Relaxed structures from a DFT study of Ni on Al's site in GaAl7N8 (Cm)

They can include metastable forms and reference structures, such as a clean host or a free molecule. Learned potentials proposed many of the starting structures, and made any amorphous part.

A periodic cell (Al27Ga4N32Ni, charge -3), relaxed in DD-RSH-CAM:
64
Lattice="-5.0094 -6.2314 -5.3961 5.0094 -6.2314 5.3961 -5.0098 -6.2314 5.3975" pbc="T T T"
Ga -5.01 -6.239 -5.388
Al -4.89 -7.77 -2.67
Ni -2.894 -6.73 -2.084
N -4.429 -9.426 -1.816
Al -7.488 -9.347 -1.789
Al -2.517 -9.268 -1.795
Al -2.484 -3.148 -1.808
N -4.719 -6.16 -1.731
N -1.951 -12.457 0.007
Ga -5.029 -9.365 0.014
N -1.897 -9.357 0.016
N -6.972 -9.34 0.004
Ga -0.043 -6.24 -0.021
N -1.912 -3.134 0.006
Al -0.012 -3.147 -0.008
N -1.904 -6.236 0.182
N -4.38 -10.956 0.914
Al -2.503 -10.897 0.912
N 0.602 -10.876 0.923
Al -2.507 -7.775 0.889
N 0.62 -7.836 0.933
Al -2.502 -4.702 0.907
N 0.619 -4.646 0.929
N 0.56 -1.625 0.857
Al -7.507 -10.927 0.961
N -4.416 -7.775 0.951
N -6.696 -14.21 2.602
N -6.825 -10.74 2.618
Al -4.917 -14.02 2.704
N -1.884 -14.049 2.695
Al -5.024 -10.926 2.704
N -1.918 -10.867 2.691
Al -0.004 -10.888 2.716
Al -5.021 -7.803 2.723
N -1.912 -7.812 2.727
Al -0.015 -7.801 2.698
N -1.91 -4.668 2.726
Al -0.022 -4.697 2.693
N -4.366 -15.597 3.626
N -4.314 -12.459 3.571
Al -2.378 -12.466 3.615
N -4.412 -9.355 3.606
Al -2.527 -9.349 3.609
N 0.616 -9.331 3.569
N 0.577 -6.25 3.596
N -4.392 -6.231 3.563
Al -2.492 -6.237 3.594
Al 2.484 -6.222 3.609
Al -4.999 -15.579 5.404
Al -0.007 -12.453 5.443
N -1.969 -9.348 5.395
Ga -0.019 -9.34 5.412
N -1.902 -6.234 5.387
Al 0.003 -6.245 5.408
N -1.928 -12.461 5.473
Al -2.506 -14.028 6.334
Al -2.507 -10.891 6.338
N 0.671 -7.758 6.295
Al 2.55 -7.804 6.306
N 0.602 -10.917 6.357
Al -2.535 -7.752 6.39
N -1.909 -13.991 8.136
N -1.912 -10.915 8.141
Al -0.012 -10.888 8.122
